Relaxed structures: P6/mmm YSi2(10-10) on Pm-3m Ca3BiN(110)

6 cells of YSi2(10-10) on 3 of Ca3BiN(110), with [1-210] along [1-11]; the film is strained by +3.9% and +0.2% in the plane and −2.3% along its normal. The learned potential PET-MAD placed the film on the substrate, for up to three pairs of terminations. DFT then relaxed up to 6 Å on each side of the interface, with the rest of the substrate held and the rest of the film rigid, and the same atoms of each slab alone.

The interface (21 Bi, 63 Ca, 21 N, 48 Si and 24 Y atoms), relaxed in r2SCAN+rVV10:
177
Lattice="4.8769 6.897 0 -9.7538 6.897 0 0 0 51.2" pbc="T T F"
Ca -7.319 5.337 6.614
Ca -2.442 5.337 6.614
Ca 2.435 5.337 6.614
Ca 0.001 3.282 7.933
Ca -4.876 10.179 7.933
Ca 0.001 10.179 7.933
N -2.442 3.603 7.973
N 2.434 3.603 7.973
Bi -4.879 6.813 7.967
Bi -0.002 6.813 7.967
N -2.442 10.5 7.973
Bi -4.879 13.71 7.967
Ca -7.314 8.52 9.497
Ca -2.437 8.52 9.497
Ca 2.44 8.52 9.497
Ca -2.437 5.089 9.805
Ca 2.439 5.089 9.805
Ca -2.437 11.986 9.805
Ca 0.001 0.014 11.388
Bi -0.003 3.398 11.403
N -7.317 6.902 11.405
Ca -4.876 6.911 11.388
N -2.44 6.902 11.405
Ca 0.001 6.911 11.388
N 2.436 6.902 11.405
Bi -4.88 10.295 11.403
Bi -0.003 10.295 11.403
Ca -2.438 1.724 13.095
Ca -7.315 5.173 13.095
Ca -2.438 5.173 13.095
Ca 2.438 5.173 13.095
Ca -7.315 8.621 13.095
Ca -2.439 8.621 13.095
Bi 0 0 14.82
Ca -4.877 3.449 14.82
N -2.439 3.449 14.82
Ca 0 3.449 14.82
N 2.438 3.448 14.82
Bi -4.877 6.897 14.82
Bi 0 6.897 14.82
Ca -4.877 10.345 14.82
N -2.439 10.345 14.82
Ca -2.438 1.724 16.544
Ca -7.315 5.173 16.544
Ca -2.438 5.173 16.544
Ca 2.438 5.173 16.544
Ca -7.315 8.621 16.544
Ca -2.439 8.621 16.544
Ca 0 0 18.268
Bi -4.877 3.449 18.268
Bi 0 3.449 18.268
N -7.315 6.897 18.268
Ca -4.877 6.897 18.268
N -2.439 6.897 18.268
Ca 0 6.897 18.268
N 2.438 6.897 18.268
Bi -4.877 10.345 18.268
Ca -2.438 1.724 19.992
Ca -7.315 5.173 19.992
Ca -2.438 5.173 19.992
Ca 2.438 5.173 19.992
Ca -7.315 8.621 19.992
Ca -2.439 8.621 19.992
Bi 0 0 21.717
Ca -4.877 3.449 21.717
N -2.439 3.449 21.717
Ca 0 3.449 21.717
N 2.438 3.448 21.717
Bi -4.877 6.897 21.717
Bi 0 6.897 21.717
Ca -4.877 10.345 21.717
N -2.439 10.345 21.717
Ca -2.438 1.724 23.441
Ca -7.315 5.173 23.441
Ca -2.438 5.173 23.441
Ca 2.438 5.173 23.441
Ca -7.315 8.621 23.441
Ca -2.439 8.621 23.441
Bi 0 3.42 25.127
N -7.32 6.892 25.11
N -2.439 6.894 25.108
N 2.438 6.897 25.111
Bi -4.884 10.316 25.123
Bi -0.001 10.317 25.121
Ca -0.005 0.016 25.153
Ca -4.881 6.914 25.159
Ca 0 6.919 25.163
Ca -2.443 5.085 26.774
Ca 2.432 5.098 26.798
Ca -2.454 11.966 26.768
Ca -7.336 8.561 27.054
Ca -2.444 8.553 27.058
Ca 2.443 8.568 27.056
N -2.436 3.586 28.542
N 2.418 3.582 28.543
Bi -4.883 6.788 28.451
Bi 0.016 6.826 28.476
N -2.481 10.45 28.526
Bi -4.885 13.691 28.463
Ca -0.019 3.253 28.899
Ca -4.904 10.106 28.886
Ca 0.021 10.118 28.91
Ca -7.275 5.335 29.95
Ca -2.401 5.412 29.971
Ca 2.437 5.31 30.058
Si 2.536 8.325 32.033
Si -6.472 9.598 32.039
Si 0.007 4.925 32.068
Si -3.275 7.325 32.112
Si -0.711 10.731 32.064
Si -4.246 13.051 32.098
Y -0.386 7.815 33.093
Y 0.447 2.081 33.193
Y -6.07 6.718 33.2
Y -3.617 10.155 33.192
Y -2.811 4.359 33.299
Y 2.848 5.522 33.391
Si 2.449 8.385 34.33
Si -6.444 9.564 34.335
Si -0.773 10.71 34.342
Si 0.011 4.929 34.362
Si -3.221 7.263 34.381
Si -4.031 13.004 34.382
Si -1.187 3.188 35.433
Si -4.461 5.545 35.431
Si 1.184 6.707 35.43
Si -7.689 7.851 35.421
Si -1.98 8.98 35.412
Si -5.229 11.262 35.449
Y 1.659 3.807 36.615
Y -1.603 6.087 36.614
Y 4.084 7.239 36.622
Y -4.838 8.412 36.613
Y 0.846 9.56 36.604
Y -2.396 11.856 36.606
Si -1.186 3.23 37.729
Si -4.437 5.529 37.729
Si 1.253 6.679 37.729
Si -7.688 7.828 37.729
Si -1.999 8.978 37.729
Si -5.25 11.277 37.729
Si 0.031 4.955 38.828
Si -3.22 7.254 38.828
Si 2.47 8.403 38.828
Si -6.471 9.553 38.828
Si -0.782 10.702 38.828
Si -4.033 13.001 38.828
Y 0.437 2.079 39.953
Y -2.814 4.378 39.953
Y 2.876 5.527 39.953
Y -6.065 6.677 39.953
Y -0.375 7.826 39.953
Y -3.627 10.126 39.953
Si 0.035 4.948 41.144
Si -3.216 7.247 41.144
Si 2.473 8.397 41.144
Si -6.468 9.546 41.144
Si -0.778 10.696 41.144
Si -4.029 12.995 41.144
Si -1.189 3.231 42.284
Si -4.441 5.53 42.284
Si 1.249 6.68 42.284
Si -7.692 7.829 42.284
Si -2.002 8.979 42.284
Si -5.253 11.278 42.284
Y 1.661 3.804 43.502
Y -1.591 6.103 43.502
Y 4.099 7.253 43.502
Y -4.842 8.402 43.502
Y 0.848 9.552 43.502
Y -2.403 11.851 43.502
Si -1.185 3.226 44.559
Si -4.436 5.525 44.559
Si 1.254 6.675 44.559
Si -7.687 7.824 44.559
Si -1.997 8.974 44.559
Si -5.249 11.273 44.559

The strained slab of P6/mmm YSi2(10-10) alone (48 Si and 24 Y atoms), relaxed in r2SCAN+rVV10:
72
Lattice="4.8769 6.897 0 -9.7538 6.897 0 0 0 25.6" pbc="T T F"
Si 0.021 4.964 6.605
Si -3.23 7.263 6.605
Si 2.46 8.412 6.605
Si -6.481 9.562 6.605
Si -0.792 10.711 6.605
Si -4.043 13.01 6.605
Y 0.427 2.09 7.676
Y -2.824 4.389 7.676
Y 2.866 5.539 7.676
Y -6.075 6.688 7.676
Y -0.386 7.838 7.676
Y -3.637 10.136 7.676
Si 0.02 4.964 8.871
Si -3.231 7.263 8.871
Si 2.459 8.412 8.871
Si -6.483 9.562 8.871
Si -0.793 10.711 8.871
Si -4.044 13.01 8.871
Si -1.198 3.239 9.954
Si -4.45 5.538 9.954
Si 1.24 6.688 9.954
Si -7.701 7.837 9.954
Si -2.011 8.987 9.954
Si -5.263 11.286 9.954
Y 1.646 3.814 11.145
Y -1.605 6.113 11.145
Y 4.085 7.262 11.145
Y -4.856 8.412 11.145
Y 0.834 9.562 11.145
Y -2.418 11.86 11.145
Si -1.198 3.239 12.255
Si -4.449 5.538 12.255
Si 1.241 6.688 12.255
Si -7.7 7.837 12.255
Si -2.01 8.987 12.255
Si -5.262 11.286 12.255
Si 0.019 4.964 13.353
Si -3.232 7.263 13.353
Si 2.458 8.413 13.353
Si -6.483 9.562 13.353
Si -0.793 10.712 13.353
Si -4.045 13.011 13.353
Y 0.426 2.088 14.478
Y -2.825 4.387 14.478
Y 2.864 5.537 14.478
Y -6.077 6.686 14.478
Y -0.387 7.836 14.478
Y -3.638 10.135 14.478
Si 0.023 4.957 15.67
Si -3.228 7.256 15.67
Si 2.462 8.406 15.67
Si -6.479 9.555 15.67
Si -0.79 10.705 15.67
Si -4.041 13.004 15.67
Si -1.201 3.24 16.809
Si -4.452 5.539 16.809
Si 1.237 6.689 16.809
Si -7.704 7.838 16.809
Si -2.014 8.988 16.809
Si -5.265 11.287 16.809
Y 1.649 3.813 18.028
Y -1.602 6.113 18.028
Y 4.088 7.262 18.028
Y -4.853 8.412 18.028
Y 0.836 9.561 18.028
Y -2.415 11.86 18.028
Si -1.196 3.235 19.084
Si -4.447 5.534 19.084
Si 1.242 6.684 19.084
Si -7.699 7.833 19.084
Si -2.009 8.983 19.084
Si -5.26 11.282 19.084
